Relaxed surfaces of Co8Al7 (P-3m1)

Miller indices refer to the conventional cell with roughly a = 4.0 Å, c = 24.5 Å. A slab's termination, or an adsorbate's site, needn't be the most stable one. Unless it was free, the lattice is the bulk crystal's, which may come from another functional.

A (11-20) slab (56 Al and 64 Co atoms, net moment 32.5 μB), relaxed in RPBE:
120
Lattice="7.0345 0 0 0 24.9315 0 0 0 20.1121" pbc="T T F"
Al 1.211 1.658 6.909
Al 5.885 3.351 6.946
Al 3.535 4.992 6.94
Al 1.184 6.654 6.935
Al 5.868 8.318 6.934
Al 3.521 9.974 6.934
Al 1.174 11.635 6.933
Al 5.861 13.296 6.933
Al 3.513 14.958 6.934
Al 1.166 16.614 6.934
Al 5.85 18.277 6.935
Al 3.499 19.94 6.94
Al 1.15 21.58 6.946
Al 5.824 23.273 6.909
Co 3.517 0 7.094
Co 5.846 0.831 7.096
Co 3.541 2.459 7.068
Co 1.195 4.154 7.053
Co 5.873 5.828 7.06
Co 3.527 7.483 7.065
Co 1.177 9.145 7.063
Co 5.865 10.806 7.063
Co 3.517 12.466 7.062
Co 1.17 14.125 7.063
Co 5.857 15.787 7.063
Co 3.508 17.449 7.065
Co 1.161 19.103 7.06
Co 5.839 20.778 7.053
Co 3.494 22.472 7.068
Co 1.188 24.1 7.096
Co 0 0 8.977
Co 2.341 0.814 9.048
Co 0.017 2.477 9.046
Al 2.364 3.344 9.03
Al 0.018 4.992 9.023
Al 4.702 6.657 9.028
Al 2.353 8.316 9.027
Al 0.004 9.975 9.027
Al 4.691 11.635 9.027
Al 2.344 13.296 9.027
Al 7.03 14.957 9.027
Al 4.681 16.616 9.027
Al 2.333 18.275 9.028
Al 7.017 19.939 9.023
Al 4.671 21.587 9.03
Co 7.017 22.455 9.046
Co 4.694 24.118 9.048
Al 4.693 1.678 9.058
Co 4.709 4.167 9.065
Co 2.36 5.823 9.062
Co 0.009 7.481 9.063
Co 4.695 9.145 9.065
Co 2.347 10.806 9.065
Co 0 12.466 9.064
Co 4.687 14.126 9.065
Co 2.339 15.787 9.065
Co 7.025 17.45 9.063
Co 4.675 19.109 9.062
Co 2.326 20.764 9.065
Al 2.341 23.253 9.058
Co 1.192 4.167 11.047
Co 5.877 5.823 11.05
Co 3.527 7.481 11.05
Co 1.178 9.145 11.047
Co 5.865 10.806 11.047
Co 3.517 12.466 11.048
Co 1.17 14.126 11.047
Co 5.857 15.787 11.047
Co 3.508 17.45 11.05
Co 1.157 19.109 11.05
Co 5.843 20.764 11.047
Co 3.517 0 11.135
Co 5.858 0.814 11.064
Al 1.176 1.678 11.054
Co 3.535 2.477 11.066
Al 5.881 3.344 11.082
Al 3.535 4.992 11.089
Al 1.185 6.657 11.084
Al 5.87 8.316 11.085
Al 3.522 9.975 11.085
Al 1.174 11.635 11.085
Al 5.861 13.296 11.085
Al 3.513 14.957 11.085
Al 1.164 16.616 11.085
Al 5.85 18.275 11.084
Al 3.5 19.939 11.089
Al 1.154 21.587 11.082
Co 3.5 22.455 11.066
Al 5.859 23.253 11.054
Co 1.176 24.118 11.064
Co 0 0 13.018
Co 2.329 0.831 13.016
Co 0.024 2.459 13.044
Co 0.009 7.483 13.047
Co 4.695 9.145 13.049
Co 2.348 10.806 13.049
Co 4.687 14.125 13.049
Co 2.34 15.787 13.049
Co 7.025 17.449 13.047
Co 7.011 22.472 13.044
Co 4.706 24.1 13.016
Co 4.713 4.154 13.059
Co 2.356 5.828 13.052
Co 0 12.466 13.05
Co 4.679 19.103 13.052
Co 2.322 20.778 13.059
Al 4.728 1.658 13.203
Al 2.368 3.351 13.167
Al 0.018 4.992 13.172
Al 4.701 6.654 13.177
Al 2.351 8.318 13.178
Al 0.004 9.974 13.178
Al 4.691 11.635 13.179
Al 2.343 13.296 13.179
Al 7.031 14.958 13.178
Al 4.684 16.614 13.178
Al 2.333 18.277 13.177
Al 7.017 19.94 13.172
Al 4.667 21.58 13.167
Al 2.306 23.273 13.203

A (11-20) slab with H added as an adsorbate (56 Al, 64 Co and 1 H atoms, net moment 31.4 μB), relaxed in RPBE with the first 60 atoms held:
121
Lattice="7.0345 0 0 0 24.9315 0 0 0 20.1121" pbc="T T F"
Al 1.211 1.658 5.659
Al 5.885 3.351 5.696
Al 3.535 4.992 5.69
Al 1.184 6.654 5.685
Al 5.868 8.318 5.684
Al 3.521 9.974 5.684
Al 1.174 11.635 5.683
Al 5.861 13.296 5.683
Al 3.513 14.958 5.684
Al 1.166 16.614 5.684
Al 5.85 18.277 5.685
Al 3.499 19.94 5.69
Al 1.15 21.58 5.696
Al 5.824 23.273 5.659
Co 3.517 0 5.844
Co 5.846 0.831 5.846
Co 3.541 2.459 5.818
Co 1.195 4.154 5.803
Co 5.873 5.828 5.81
Co 3.527 7.483 5.815
Co 1.177 9.145 5.813
Co 5.865 10.806 5.813
Co 3.517 12.466 5.812
Co 1.17 14.125 5.813
Co 5.857 15.787 5.813
Co 3.508 17.449 5.815
Co 1.161 19.103 5.81
Co 5.839 20.778 5.803
Co 3.494 22.472 5.818
Co 1.188 24.1 5.846
Co 0 0 7.727
Co 2.341 0.814 7.798
Al 4.693 1.678 7.808
Co 0.017 2.477 7.796
Al 2.364 3.344 7.78
Co 4.709 4.167 7.815
Al 0.018 4.992 7.773
Co 2.36 5.823 7.812
Al 4.702 6.657 7.778
Co 0.009 7.481 7.813
Al 2.353 8.316 7.777
Co 4.695 9.145 7.815
Al 0.004 9.975 7.777
Co 2.347 10.806 7.815
Al 4.691 11.635 7.777
Co 0 12.466 7.814
Al 2.344 13.296 7.777
Co 4.687 14.126 7.815
Al 7.03 14.957 7.777
Co 2.339 15.787 7.815
Al 4.681 16.616 7.777
Co 7.025 17.45 7.813
Al 2.333 18.275 7.778
Co 4.675 19.109 7.812
Al 7.017 19.939 7.773
Co 2.326 20.764 7.815
Al 4.671 21.587 7.78
Co 7.017 22.455 7.796
Al 2.341 23.253 7.808
Co 4.694 24.118 7.798
Co 5.861 0.809 9.814
Al 1.177 1.679 9.798
Co 3.531 2.477 9.818
Al 5.888 3.338 9.834
Co 1.194 4.165 9.802
Al 3.541 4.995 9.838
Co 5.881 5.823 9.801
Al 1.188 6.658 9.833
Co 3.531 7.483 9.801
Al 5.874 8.316 9.835
Co 1.181 9.146 9.799
Al 3.524 9.976 9.835
Co 5.866 10.807 9.799
Al 1.175 11.637 9.835
Co 3.518 12.467 9.8
Al 5.861 13.297 9.835
Co 1.17 14.127 9.799
Al 3.513 14.958 9.835
Co 5.856 15.788 9.799
Al 1.164 16.617 9.835
Co 3.507 17.452 9.802
Al 5.849 18.276 9.834
Co 1.157 19.109 9.801
Al 3.498 19.94 9.84
Co 5.842 20.764 9.797
Al 1.153 21.588 9.828
Co 3.499 22.455 9.813
Al 5.857 23.255 9.804
Co 1.169 24.123 9.812
Co 3.508 0.002 9.878
Co 2.317 0.868 11.78
Co 0.065 2.47 11.812
Co 4.738 4.155 11.806
Co 2.369 5.843 11.8
Co 0.019 7.486 11.797
Co 4.702 9.148 11.799
Co 2.352 10.81 11.799
Co 0.002 12.468 11.799
Co 4.687 14.127 11.799
Co 2.339 15.789 11.798
Co 7.024 17.449 11.796
Co 4.675 19.104 11.802
Co 2.315 20.786 11.808
Co 7.006 22.471 11.788
Co 4.687 24.109 11.753
Co 7.013 24.893 11.821
Al 4.741 1.664 11.942
Al 2.395 3.382 11.906
Al 0.034 4.996 11.927
Al 4.713 6.658 11.929
Al 2.359 8.326 11.93
Al 0.009 9.977 11.93
Al 4.694 11.638 11.93
Al 2.344 13.299 11.931
Al 7.03 14.959 11.93
Al 4.682 16.615 11.93
Al 2.33 18.28 11.93
Al 7.013 19.938 11.923
Al 4.662 21.583 11.914
Al 2.298 23.292 11.941
H 0.868 1.227 12.704

A (11-20) slab with H added as an adsorbate (56 Al, 64 Co and 1 H atoms, net moment 30.9 μB), relaxed in RPBE with the first 60 atoms held:
121
Lattice="7.0345 0 0 0 24.9315 0 0 0 20.1121" pbc="T T F"
Al 1.211 1.658 5.659
Al 5.885 3.351 5.696
Al 3.535 4.992 5.69
Al 1.184 6.654 5.685
Al 5.868 8.318 5.684
Al 3.521 9.974 5.684
Al 1.174 11.635 5.683
Al 5.861 13.296 5.683
Al 3.513 14.958 5.684
Al 1.166 16.614 5.684
Al 5.85 18.277 5.685
Al 3.499 19.94 5.69
Al 1.15 21.58 5.696
Al 5.824 23.273 5.659
Co 3.517 0 5.844
Co 5.846 0.831 5.846
Co 3.541 2.459 5.818
Co 1.195 4.154 5.803
Co 5.873 5.828 5.81
Co 3.527 7.483 5.815
Co 1.177 9.145 5.813
Co 5.865 10.806 5.813
Co 3.517 12.466 5.812
Co 1.17 14.125 5.813
Co 5.857 15.787 5.813
Co 3.508 17.449 5.815
Co 1.161 19.103 5.81
Co 5.839 20.778 5.803
Co 3.494 22.472 5.818
Co 1.188 24.1 5.846
Co 0 0 7.727
Co 2.341 0.814 7.798
Al 4.693 1.678 7.808
Co 0.017 2.477 7.796
Al 2.364 3.344 7.78
Co 4.709 4.167 7.815
Al 0.018 4.992 7.773
Co 2.36 5.823 7.812
Al 4.702 6.657 7.778
Co 0.009 7.481 7.813
Al 2.353 8.316 7.777
Co 4.695 9.145 7.815
Al 0.004 9.975 7.777
Co 2.347 10.806 7.815
Al 4.691 11.635 7.777
Co 0 12.466 7.814
Al 2.344 13.296 7.777
Co 4.687 14.126 7.815
Al 7.03 14.957 7.777
Co 2.339 15.787 7.815
Al 4.681 16.616 7.777
Co 7.025 17.45 7.813
Al 2.333 18.275 7.778
Co 4.675 19.109 7.812
Al 7.017 19.939 7.773
Co 2.326 20.764 7.815
Al 4.671 21.587 7.78
Co 7.017 22.455 7.796
Al 2.341 23.253 7.808
Co 4.694 24.118 7.798
Co 5.858 0.813 9.813
Al 1.175 1.678 9.804
Co 3.532 2.476 9.816
Al 5.879 3.343 9.832
Co 1.189 4.167 9.799
Al 3.532 4.991 9.839
Co 5.874 5.822 9.801
Al 1.181 6.657 9.834
Co 3.522 7.479 9.801
Al 5.866 8.314 9.833
Co 1.17 9.146 9.801
Al 3.51 9.97 9.834
Co 5.856 10.806 9.803
Al 1.163 11.642 9.837
Co 3.514 12.463 9.806
Al 5.86 13.295 9.815
Co 1.171 14.131 9.806
Al 3.524 14.952 9.837
Co 5.867 15.786 9.804
Al 1.177 16.622 9.832
Co 3.517 17.449 9.803
Al 5.855 18.276 9.831
Co 1.163 19.112 9.801
Al 3.504 19.939 9.839
Co 5.847 20.766 9.798
Al 1.157 21.589 9.833
Co 3.503 22.455 9.816
Al 5.86 23.254 9.804
Co 1.177 24.119 9.814
Co 3.518 0 9.884
Co 0 0 11.768
Co 2.33 0.831 11.765
Co 0.022 2.458 11.794
Co 4.709 4.152 11.808
Co 2.349 5.828 11.801
Co 0 7.485 11.796
Co 4.684 9.133 11.794
Co 2.315 10.814 11.799
Co 6.983 12.498 11.817
Co 4.733 14.088 11.816
Co 2.369 15.779 11.796
Co 0.001 17.457 11.791
Co 4.689 19.1 11.799
Co 2.33 20.776 11.809
Co 7.013 22.474 11.794
Co 4.706 24.099 11.765
Al 2.365 3.351 11.918
Al 0.013 4.992 11.924
Al 4.694 6.649 11.929
Al 2.339 8.32 11.929
Al 7.017 9.983 11.937
Al 4.657 11.6 11.916
Al 2.341 13.298 11.946
Al 0.031 14.995 11.918
Al 4.705 16.603 11.939
Al 2.346 18.275 11.928
Al 7.025 19.944 11.923
Al 4.672 21.579 11.918
Al 4.728 1.657 11.954
Al 2.308 23.272 11.954
H 5.978 13.463 12.792

A (11-20) slab with N added as an adsorbate (56 Al, 64 Co and 1 N atoms, net moment 28.5 μB), relaxed in RPBE with the first 60 atoms held:
121
Lattice="7.0345 0 0 0 24.9315 0 0 0 20.1121" pbc="T T F"
Al 1.211 1.658 5.659
Al 5.885 3.351 5.696
Al 3.535 4.992 5.69
Al 1.184 6.654 5.685
Al 5.868 8.318 5.684
Al 3.521 9.974 5.684
Al 1.174 11.635 5.683
Al 5.861 13.296 5.683
Al 3.513 14.958 5.684
Al 1.166 16.614 5.684
Al 5.85 18.277 5.685
Al 3.499 19.94 5.69
Al 1.15 21.58 5.696
Al 5.824 23.273 5.659
Co 3.517 0 5.844
Co 5.846 0.831 5.846
Co 3.541 2.459 5.818
Co 1.195 4.154 5.803
Co 5.873 5.828 5.81
Co 3.527 7.483 5.815
Co 1.177 9.145 5.813
Co 5.865 10.806 5.813
Co 3.517 12.466 5.812
Co 1.17 14.125 5.813
Co 5.857 15.787 5.813
Co 3.508 17.449 5.815
Co 1.161 19.103 5.81
Co 5.839 20.778 5.803
Co 3.494 22.472 5.818
Co 1.188 24.1 5.846
Co 0 0 7.727
Co 2.341 0.814 7.798
Al 4.693 1.678 7.808
Co 0.017 2.477 7.796
Al 2.364 3.344 7.78
Co 4.709 4.167 7.815
Al 0.018 4.992 7.773
Co 2.36 5.823 7.812
Al 4.702 6.657 7.778
Co 0.009 7.481 7.813
Al 2.353 8.316 7.777
Co 4.695 9.145 7.815
Al 0.004 9.975 7.777
Co 2.347 10.806 7.815
Al 4.691 11.635 7.777
Co 0 12.466 7.814
Al 2.344 13.296 7.777
Co 4.687 14.126 7.815
Al 7.03 14.957 7.777
Co 2.339 15.787 7.815
Al 4.681 16.616 7.777
Co 7.025 17.45 7.813
Al 2.333 18.275 7.778
Co 4.675 19.109 7.812
Al 7.017 19.939 7.773
Co 2.326 20.764 7.815
Al 4.671 21.587 7.78
Co 7.017 22.455 7.796
Al 2.341 23.253 7.808
Co 4.694 24.118 7.798
Co 5.858 0.788 9.805
Al 1.178 1.66 9.793
Co 3.525 2.468 9.827
Al 5.884 3.327 9.819
Co 1.191 4.155 9.825
Al 3.554 5 9.838
Co 5.895 5.821 9.802
Al 1.194 6.66 9.829
Co 3.538 7.489 9.8
Al 5.88 8.317 9.833
Co 1.185 9.151 9.798
Al 3.528 9.98 9.835
Co 5.868 10.809 9.799
Al 1.177 11.64 9.833
Co 3.519 12.469 9.799
Al 5.862 13.298 9.834
Co 1.17 14.128 9.799
Al 3.513 14.959 9.835
Co 5.856 15.788 9.799
Al 1.162 16.617 9.835
Co 3.505 17.45 9.801
Al 5.846 18.274 9.834
Co 1.153 19.108 9.801
Al 3.494 19.935 9.839
Co 5.837 20.761 9.795
Al 1.144 21.586 9.829
Co 3.494 22.439 9.807
Al 5.844 23.248 9.807
Co 1.149 24.119 9.81
Co 3.497 24.913 9.853
Co 4.793 4.165 11.805
Co 2.392 5.878 11.794
Co 0.038 7.502 11.796
Co 4.715 9.157 11.798
Co 2.356 10.822 11.798
Co 0.006 12.474 11.798
Co 4.69 14.129 11.798
Co 2.338 15.792 11.799
Co 7.021 17.452 11.797
Co 4.668 19.1 11.802
Co 2.306 20.785 11.807
Co 6.986 22.467 11.791
Co 4.668 24.11 11.752
Co 2.271 0.958 11.862
Al 4.72 1.673 11.908
Co 0.126 2.486 11.864
Al 2.467 3.461 11.923
Al 4.738 6.668 11.928
Al 2.372 8.346 11.932
Al 0.017 9.987 11.93
Al 4.698 11.643 11.93
Al 2.347 13.306 11.932
Al 7.031 14.963 11.931
Al 4.681 16.615 11.93
Al 2.324 18.281 11.931
Al 7.002 19.939 11.927
Al 4.649 21.575 11.912
Al 2.298 23.298 11.889
Co 6.987 24.899 11.859
Al 0.074 5.029 11.957
N 0.811 1.159 12.833

A (11-20) slab with N added as an adsorbate (56 Al, 64 Co and 1 N atoms, net moment 29.3 μB), relaxed in RPBE with the first 60 atoms held:
121
Lattice="7.0345 0 0 0 24.9315 0 0 0 20.1121" pbc="T T F"
Al 1.211 1.658 5.659
Al 5.885 3.351 5.696
Al 3.535 4.992 5.69
Al 1.184 6.654 5.685
Al 5.868 8.318 5.684
Al 3.521 9.974 5.684
Al 1.174 11.635 5.683
Al 5.861 13.296 5.683
Al 3.513 14.958 5.684
Al 1.166 16.614 5.684
Al 5.85 18.277 5.685
Al 3.499 19.94 5.69
Al 1.15 21.58 5.696
Al 5.824 23.273 5.659
Co 3.517 0 5.844
Co 5.846 0.831 5.846
Co 3.541 2.459 5.818
Co 1.195 4.154 5.803
Co 5.873 5.828 5.81
Co 3.527 7.483 5.815
Co 1.177 9.145 5.813
Co 5.865 10.806 5.813
Co 3.517 12.466 5.812
Co 1.17 14.125 5.813
Co 5.857 15.787 5.813
Co 3.508 17.449 5.815
Co 1.161 19.103 5.81
Co 5.839 20.778 5.803
Co 3.494 22.472 5.818
Co 1.188 24.1 5.846
Co 0 0 7.727
Co 2.341 0.814 7.798
Al 4.693 1.678 7.808
Co 0.017 2.477 7.796
Al 2.364 3.344 7.78
Co 4.709 4.167 7.815
Al 0.018 4.992 7.773
Co 2.36 5.823 7.812
Al 4.702 6.657 7.778
Co 0.009 7.481 7.813
Al 2.353 8.316 7.777
Co 4.695 9.145 7.815
Al 0.004 9.975 7.777
Co 2.347 10.806 7.815
Al 4.691 11.635 7.777
Co 0 12.466 7.814
Al 2.344 13.296 7.777
Co 4.687 14.126 7.815
Al 7.03 14.957 7.777
Co 2.339 15.787 7.815
Al 4.681 16.616 7.777
Co 7.025 17.45 7.813
Al 2.333 18.275 7.778
Co 4.675 19.109 7.812
Al 7.017 19.939 7.773
Co 2.326 20.764 7.815
Al 4.671 21.587 7.78
Co 7.017 22.455 7.796
Al 2.341 23.253 7.808
Co 4.694 24.118 7.798
Co 5.879 0.803 9.827
Al 1.173 1.678 9.844
Co 3.505 2.459 9.834
Al 5.842 3.36 9.801
Co 1.161 4.158 9.837
Al 3.514 4.999 9.829
Co 5.867 5.841 9.796
Al 1.176 6.664 9.839
Co 3.521 7.489 9.797
Al 5.865 8.328 9.828
Co 1.176 9.153 9.799
Al 3.519 9.981 9.833
Co 5.863 10.815 9.798
Al 1.174 11.641 9.835
Co 3.518 12.47 9.799
Al 5.861 13.302 9.833
Co 1.171 14.13 9.799
Al 3.515 14.959 9.834
Co 5.859 15.791 9.799
Al 1.167 16.619 9.836
Co 3.512 17.45 9.8
Al 5.856 18.278 9.832
Co 1.165 19.111 9.801
Al 3.512 19.933 9.834
Co 5.857 20.767 9.794
Al 1.169 21.588 9.837
Co 3.525 22.442 9.803
Al 5.889 23.254 9.795
Co 1.195 24.129 9.841
Co 3.565 24.893 9.812
Co 4.793 24.099 11.738
Co 2.565 0.716 11.795
Co 4.667 4.191 11.784
Co 2.352 5.829 11.8
Co 7.028 7.531 11.792
Co 4.693 9.162 11.794
Co 2.351 10.814 11.798
Co 0.001 12.481 11.797
Co 4.69 14.133 11.797
Co 2.346 15.79 11.797
Co 7.03 17.462 11.796
Co 4.692 19.106 11.797
Co 2.357 20.761 11.806
Co 7.028 22.509 11.783
Co 0.082 0.121 11.851
Co 6.92 2.699 11.852
Al 2.357 3.344 11.932
Al 4.688 6.681 11.93
Al 2.347 8.323 11.929
Al 0.002 10.001 11.93
Al 4.692 11.648 11.931
Al 2.346 13.302 11.932
Al -0.001 14.97 11.93
Al 4.689 16.619 11.931
Al 2.342 18.273 11.931
Al 0 19.961 11.925
Al 4.699 21.584 11.912
Al 2.357 23.226 11.934
Al 4.76 1.687 11.951
Al 7.024 5.102 11.963
N 1.16 1.602 12.365

A (11-20) slab with N added as an adsorbate (56 Al, 64 Co and 1 N atoms, net moment 30.2 μB), relaxed in RPBE with the first 60 atoms held:
121
Lattice="7.0345 0 0 0 24.9315 0 0 0 20.1121" pbc="T T F"
Al 1.211 1.658 5.659
Al 5.885 3.351 5.696
Al 3.535 4.992 5.69
Al 1.184 6.654 5.685
Al 5.868 8.318 5.684
Al 3.521 9.974 5.684
Al 1.174 11.635 5.683
Al 5.861 13.296 5.683
Al 3.513 14.958 5.684
Al 1.166 16.614 5.684
Al 5.85 18.277 5.685
Al 3.499 19.94 5.69
Al 1.15 21.58 5.696
Al 5.824 23.273 5.659
Co 3.517 0 5.844
Co 5.846 0.831 5.846
Co 3.541 2.459 5.818
Co 1.195 4.154 5.803
Co 5.873 5.828 5.81
Co 3.527 7.483 5.815
Co 1.177 9.145 5.813
Co 5.865 10.806 5.813
Co 3.517 12.466 5.812
Co 1.17 14.125 5.813
Co 5.857 15.787 5.813
Co 3.508 17.449 5.815
Co 1.161 19.103 5.81
Co 5.839 20.778 5.803
Co 3.494 22.472 5.818
Co 1.188 24.1 5.846
Co 0 0 7.727
Co 2.341 0.814 7.798
Al 4.693 1.678 7.808
Co 0.017 2.477 7.796
Al 2.364 3.344 7.78
Co 4.709 4.167 7.815
Al 0.018 4.992 7.773
Co 2.36 5.823 7.812
Al 4.702 6.657 7.778
Co 0.009 7.481 7.813
Al 2.353 8.316 7.777
Co 4.695 9.145 7.815
Al 0.004 9.975 7.777
Co 2.347 10.806 7.815
Al 4.691 11.635 7.777
Co 0 12.466 7.814
Al 2.344 13.296 7.777
Co 4.687 14.126 7.815
Al 7.03 14.957 7.777
Co 2.339 15.787 7.815
Al 4.681 16.616 7.777
Co 7.025 17.45 7.813
Al 2.333 18.275 7.778
Co 4.675 19.109 7.812
Al 7.017 19.939 7.773
Co 2.326 20.764 7.815
Al 4.671 21.587 7.78
Co 7.017 22.455 7.796
Al 2.341 23.253 7.808
Co 4.694 24.118 7.798
Co 5.853 0.806 9.823
Al 1.144 1.671 9.8
Co 3.489 2.498 9.801
Co 1.147 4.151 9.813
Al 3.499 5.008 9.824
Co 5.859 5.822 9.805
Al 1.168 6.656 9.834
Co 3.515 7.49 9.797
Al 5.863 8.318 9.837
Co 1.172 9.145 9.799
Al 3.516 9.98 9.832
Co 5.862 10.808 9.799
Al 1.172 11.636 9.833
Co 3.516 12.469 9.799
Al 5.861 13.297 9.835
Co 1.171 14.125 9.798
Al 3.515 14.959 9.834
Co 5.858 15.788 9.799
Al 1.169 16.613 9.832
Co 3.514 17.453 9.801
Al 5.858 18.277 9.836
Co 1.172 19.102 9.798
Al 3.519 19.943 9.837
Co 5.866 20.768 9.805
Al 1.184 21.575 9.816
Co 3.545 22.467 9.817
Al 5.884 23.261 9.835
Co 1.211 24.097 9.784
Co 3.532 0.009 9.854
Al 5.842 3.343 9.851
Co 2.332 0.829 11.705
Co 6.928 2.33 11.829
Co 4.623 4.252 11.796
Co 2.321 5.835 11.8
Co 7.034 7.478 11.799
Co 4.682 9.165 11.794
Co 2.343 10.811 11.796
Co 0.001 12.465 11.797
Co 4.686 14.131 11.798
Co 2.344 15.788 11.796
Co 0.004 17.435 11.792
Co 4.689 19.115 11.801
Co 2.357 20.781 11.799
Co 0.056 22.403 11.78
Co 4.813 24.27 11.823
Al 2.254 3.372 11.928
Al 7.005 4.972 11.927
Al 4.676 6.703 11.936
Al 2.339 8.326 11.934
Al 7.032 9.972 11.93
Al 4.688 11.646 11.93
Al 2.343 13.3 11.932
Al 7.033 14.952 11.93
Al 4.689 16.622 11.931
Al 2.346 18.276 11.934
Al 0.01 19.904 11.928
Al 4.71 21.612 11.911
Al 2.414 23.264 11.923
Co 0.256 24.729 11.87
Al 4.473 1.877 11.97
N 5.95 0.794 12.434
